Relaxed structures: F-43m BP(100) on Fm-3m AgCl(100)

8 cells of BP(100) on 5 of AgCl(100), with [001] along [01-3]; the film is strained by −3.9% and −3.9% in the plane and +2.1% along its normal. The learned potential PET-MAD placed the film on the substrate, for up to three pairs of terminations. DFT then relaxed up to 6 Å on each side of the interface, with the rest of the substrate held and the rest of the film rigid, and the same atoms of each slab alone.

The interface (40 Ag, 80 B, 40 Cl and 80 P atoms), relaxed in r2SCAN+rVV10:
240
Lattice="3.8906 7.7811 0 -7.7811 3.8906 0 0 0 57.6" pbc="T T F"
Cl 0.009 0.025 6.959
Cl -3.882 3.916 6.959
Cl 0.009 3.916 6.959
Cl -3.882 7.806 6.959
Cl 0.009 7.806 6.959
Ag -1.936 1.965 7.169
Ag -5.827 5.856 7.169
Ag -1.936 5.856 7.169
Ag 1.954 5.856 7.169
Ag -1.936 9.746 7.169
Ag -7.759 3.911 9.739
Ag -3.868 3.911 9.739
Ag 0.022 3.911 9.739
Ag -3.868 7.801 9.739
Ag 0.022 7.801 9.739
Cl -1.923 1.969 9.867
Cl -5.814 5.86 9.867
Cl -1.923 5.86 9.867
Cl 1.968 5.86 9.867
Cl -1.923 9.75 9.867
Cl 0 0 12.587
Ag -1.945 1.945 12.587
Cl -3.891 3.891 12.587
Cl 0 3.891 12.587
Ag -5.836 5.836 12.587
Ag -1.945 5.836 12.587
Ag 1.945 5.836 12.587
Cl -3.891 7.781 12.587
Cl 0 7.781 12.587
Ag -1.945 9.726 12.587
Ag 0 0 15.338
Cl -1.945 1.945 15.338
Ag -3.891 3.891 15.338
Ag 0 3.891 15.338
Cl -5.836 5.836 15.338
Cl -1.945 5.836 15.338
Cl 1.945 5.836 15.338
Ag -3.891 7.781 15.338
Ag 0 7.781 15.338
Cl -1.945 9.726 15.338
Cl 0 0 18.089
Ag -1.945 1.945 18.089
Cl -3.891 3.891 18.089
Cl 0 3.891 18.089
Ag -5.836 5.836 18.089
Ag -1.945 5.836 18.089
Ag 1.945 5.836 18.089
Cl -3.891 7.781 18.089
Cl 0 7.781 18.089
Ag -1.945 9.726 18.089
Ag 0 0 20.84
Cl -1.945 1.945 20.84
Ag -3.891 3.891 20.84
Ag 0 3.891 20.84
Cl -5.836 5.836 20.84
Cl -1.945 5.836 20.84
Cl 1.945 5.836 20.84
Ag -3.891 7.781 20.84
Ag 0 7.781 20.84
Cl -1.945 9.726 20.84
Ag -6.37 5.093 23.225
Cl -3.812 3.977 23.471
Cl -0.108 7.528 23.502
Cl -0.18 3.567 23.621
Cl -3.899 7.822 23.637
Ag -1.986 9.769 23.612
Ag -2.294 1.8 23.674
Ag 1.609 5.43 23.672
Ag -1.965 5.758 23.738
Cl 3.34 7.435 24.062
Cl -5.879 5.588 25.737
Cl -0.899 9.764 25.971
Ag -4.588 7.948 26.075
Ag -3.787 10.873 26.514
Cl -1.667 1.703 26.845
Cl -2.082 5.229 26.822
Cl 0.611 6.318 26.97
Ag 0.896 2.981 27.611
Ag -4.511 4.262 27.581
Ag -2.492 8.579 27.619
B -0.764 5.746 28.079
B -6.675 3.553 28.343
B -4.649 7.914 28.259
B -2.379 1.459 28.429
P -3.18 2.975 29.305
P -0.234 4.251 29.307
P -4.33 6.262 29.3
P -1.327 7.153 29.348
P -7.105 5.052 29.459
P 2.561 5.366 29.521
P 1.756 7.686 29.508
P -2.22 10.062 29.583
B -1.719 3.645 30.43
B -2.783 6.589 30.47
B -0.777 0.691 30.617
B -4.58 2.636 30.608
B 1.138 4.688 30.591
B -5.665 5.63 30.573
B 0.157 7.509 30.561
B -3.708 9.543 30.657
P -2.26 5.112 31.629
P -1.268 2.208 31.688
P -5.115 4.163 31.708
P -6.161 7.075 31.725
P -3.23 8.019 31.714
P 0.629 6.089 31.778
P -0.276 8.97 31.753
P -4.166 10.966 31.827
B -2.713 1.712 32.876
B 0.174 2.69 32.877
B -6.573 3.672 32.898
B -3.677 4.632 32.861
B -0.83 5.589 32.871
B 2.117 6.578 32.913
B -4.689 7.547 32.872
B -1.762 8.504 32.877
P -3.212 3.173 34.025
P -0.314 4.142 34.03
P -7.101 5.125 34.035
P -4.184 6.086 34.022
P -1.285 7.052 34.033
P 1.65 8.043 34.045
P -5.164 9.001 34.038
P -2.234 9.973 34.034
B -0.785 0.739 35.183
B -4.676 2.684 35.183
B -1.758 3.657 35.183
B 1.16 4.63 35.183
B -5.649 5.602 35.183
B -2.731 6.575 35.183
B 0.187 7.547 35.183
B -3.703 9.493 35.183
P -1.272 2.198 36.339
P -5.162 4.143 36.339
P -2.244 5.116 36.339
P 0.674 6.088 36.339
P -6.135 7.061 36.339
P -3.217 8.034 36.339
P -0.299 9.006 36.339
P -4.19 10.952 36.339
B -2.731 1.712 37.495
B 0.187 2.684 37.495
B -6.621 3.657 37.495
B -3.703 4.63 37.495
B -0.785 5.602 37.495
B 2.132 6.575 37.495
B -4.676 7.547 37.495
B -1.758 8.52 37.495
P -3.217 3.171 38.65
P -0.299 4.143 38.65
P -7.108 5.116 38.65
P -4.19 6.088 38.65
P -1.272 7.061 38.65
P 1.646 8.034 38.65
P -5.162 9.006 38.65
P -2.244 9.979 38.65
B -0.785 0.739 39.806
B -4.676 2.684 39.806
B -1.758 3.657 39.806
B 1.16 4.63 39.806
B -5.649 5.602 39.806
B -2.731 6.575 39.806
B 0.187 7.547 39.806
B -3.703 9.493 39.806
P -1.272 2.198 40.961
P -5.162 4.143 40.961
P -2.244 5.116 40.961
P 0.674 6.088 40.961
P -6.135 7.061 40.961
P -3.217 8.034 40.961
P -0.299 9.006 40.961
P -4.19 10.952 40.961
B -2.731 1.712 42.117
B 0.187 2.684 42.117
B -6.621 3.657 42.117
B -3.703 4.63 42.117
B -0.785 5.602 42.117
B 2.132 6.575 42.117
B -4.676 7.547 42.117
B -1.758 8.52 42.117
P -3.217 3.171 43.273
P -0.299 4.143 43.273
P -7.108 5.116 43.273
P -4.19 6.088 43.273
P -1.272 7.061 43.273
P 1.646 8.034 43.273
P -5.162 9.006 43.273
P -2.244 9.979 43.273
B -0.785 0.739 44.428
B -4.676 2.684 44.428
B -1.758 3.657 44.428
B 1.16 4.63 44.428
B -5.649 5.602 44.428
B -2.731 6.575 44.428
B 0.187 7.547 44.428
B -3.703 9.493 44.428
P -1.272 2.198 45.584
P -5.162 4.143 45.584
P -2.244 5.116 45.584
P 0.674 6.088 45.584
P -6.135 7.061 45.584
P -3.217 8.034 45.584
P -0.299 9.006 45.584
P -4.19 10.952 45.584
B -2.73 1.711 46.741
B 0.187 2.684 46.731
B -6.621 3.656 46.741
B -3.704 4.629 46.731
B -0.785 5.602 46.741
B 2.132 6.574 46.731
B -4.675 7.547 46.741
B -1.758 8.52 46.731
P -3.218 3.175 47.886
P -0.296 4.139 47.886
P -7.109 5.121 47.886
P -4.187 6.084 47.886
P -1.273 7.066 47.886
P 1.649 8.029 47.886
P -5.163 9.011 47.886
P -2.241 9.975 47.886
B -0.784 0.737 49.052
B -4.675 2.682 49.052
B -1.758 3.66 49.051
B 1.161 4.627 49.052
B -5.649 5.605 49.051
B -2.729 6.572 49.052
B 0.187 7.55 49.051
B -3.704 9.496 49.051
P -1.449 2.139 50.249
P -5.34 4.084 50.249
P 0.496 6.029 50.249
P -3.394 7.974 50.249
P -2.064 5.176 50.26
P -5.955 7.121 50.26
P -0.119 9.066 50.26
P -4.01 11.012 50.26
B 0.186 2.688 50.585
B -3.704 4.633 50.585
B 2.132 6.578 50.585
B -1.759 8.523 50.585

The strained slab of F-43m BP(100) alone (80 B and 80 P atoms), relaxed in r2SCAN+rVV10:
160
Lattice="3.8906 7.7811 0 -7.7811 3.8906 0 0 0 34.56" pbc="T T F"
B -2.754 1.701 6.548
B -6.644 3.646 6.549
B -0.809 5.591 6.549
B -4.699 7.537 6.548
P 0.589 1.402 6.807
P -3.302 3.348 6.807
P -0.259 3.945 6.807
P 2.534 5.293 6.807
P -4.149 5.891 6.807
P -1.356 7.238 6.807
P 1.687 7.836 6.806
P -2.204 9.781 6.806
B -0.808 0.729 8.027
B -4.699 2.674 8.027
B -1.781 3.646 8.027
B 1.137 4.62 8.027
B -5.67 5.592 8.027
B -2.753 6.565 8.027
B 0.165 7.538 8.027
B -3.726 9.483 8.027
P -1.305 2.184 9.2
P -5.195 4.129 9.2
P -2.256 5.109 9.201
P 0.64 6.075 9.2
P -6.147 7.054 9.2
P -3.25 8.02 9.2
P -0.311 9 9.201
P -4.202 10.945 9.201
B 0.164 2.674 10.342
B -3.726 4.619 10.342
B 2.11 6.564 10.342
B -1.781 8.51 10.342
B -2.753 1.702 10.358
B -6.644 3.647 10.358
B -0.808 5.592 10.358
B -4.699 7.538 10.358
P -3.241 3.163 11.506
P -0.321 4.131 11.506
P -7.131 5.108 11.506
P -4.212 6.076 11.506
P -1.296 7.054 11.506
P 1.624 8.021 11.506
P -5.186 8.999 11.506
P -2.266 9.966 11.506
B -0.808 0.729 12.656
B -4.699 2.674 12.656
B -1.781 3.647 12.656
B 1.137 4.62 12.656
B -5.671 5.592 12.656
B -2.753 6.565 12.656
B 0.164 7.537 12.656
B -3.726 9.483 12.656
P -1.295 2.188 13.811
P -5.185 4.133 13.811
P -2.267 5.106 13.811
P 0.651 6.078 13.811
P -6.158 7.051 13.811
P -3.24 8.024 13.811
P -0.322 8.996 13.811
P -4.213 10.942 13.811
B -2.753 1.702 14.967
B 0.164 2.674 14.967
B -6.644 3.647 14.967
B -3.726 4.62 14.967
B -0.808 5.592 14.967
B 2.11 6.565 14.967
B -4.699 7.537 14.967
B -1.781 8.51 14.967
P -3.24 3.16 16.122
P -0.322 4.133 16.122
P -7.13 5.106 16.122
P -4.213 6.078 16.122
P -1.294 7.051 16.122
P 1.623 8.024 16.122
P -5.185 8.996 16.122
P -2.267 9.969 16.122
B -0.808 0.729 17.278
B -4.699 2.674 17.278
B -1.781 3.647 17.278
B 1.137 4.62 17.278
B -5.671 5.592 17.278
B -2.753 6.565 17.278
B 0.164 7.537 17.278
B -3.726 9.483 17.278
P -1.295 2.188 18.434
P -5.185 4.133 18.434
P -2.267 5.106 18.434
P 0.651 6.078 18.434
P -6.158 7.051 18.434
P -3.24 8.024 18.434
P -0.322 8.996 18.434
P -4.213 10.942 18.434
B -2.753 1.702 19.589
B 0.164 2.674 19.589
B -6.644 3.647 19.589
B -3.726 4.62 19.589
B -0.808 5.592 19.589
B 2.11 6.565 19.589
B -4.699 7.537 19.589
B -1.781 8.51 19.589
P -3.24 3.16 20.745
P -0.322 4.133 20.745
P -7.13 5.106 20.745
P -4.213 6.078 20.745
P -1.294 7.051 20.745
P 1.623 8.024 20.745
P -5.185 8.996 20.745
P -2.267 9.969 20.745
B -0.808 0.729 21.9
B -4.699 2.674 21.9
B -1.781 3.647 21.9
B 1.137 4.62 21.9
B -5.671 5.592 21.9
B -2.753 6.565 21.9
B 0.164 7.537 21.9
B -3.726 9.483 21.9
P -1.295 2.188 23.056
P -5.185 4.133 23.056
P -2.267 5.106 23.056
P 0.651 6.078 23.056
P -6.158 7.051 23.056
P -3.24 8.024 23.056
P -0.322 8.996 23.056
P -4.213 10.942 23.056
B -2.753 1.701 24.213
B 0.164 2.674 24.203
B -6.643 3.646 24.213
B -3.726 4.619 24.203
B -0.808 5.592 24.213
B 2.11 6.564 24.203
B -4.698 7.537 24.213
B -1.781 8.51 24.203
P -3.241 3.166 25.358
P -0.319 4.129 25.358
P -7.131 5.111 25.358
P -4.209 6.074 25.358
P -1.295 7.056 25.358
P 1.626 8.019 25.358
P -5.186 9.001 25.358
P -2.264 9.965 25.358
B -0.807 0.727 26.524
B -4.697 2.672 26.524
B -1.781 3.65 26.524
B 1.139 4.617 26.524
B -5.672 5.595 26.524
B -2.752 6.562 26.524
B 0.164 7.54 26.524
B -3.726 9.486 26.524
P -1.472 2.128 27.722
P -5.362 4.074 27.722
P -2.087 5.166 27.732
P 0.473 6.019 27.722
P -5.978 7.111 27.732
P -3.417 7.964 27.722
P -0.142 9.056 27.732
P -4.033 11.002 27.732
B 0.164 2.678 28.057
B -3.727 4.623 28.057
B 2.109 6.568 28.057
B -1.782 8.513 28.057
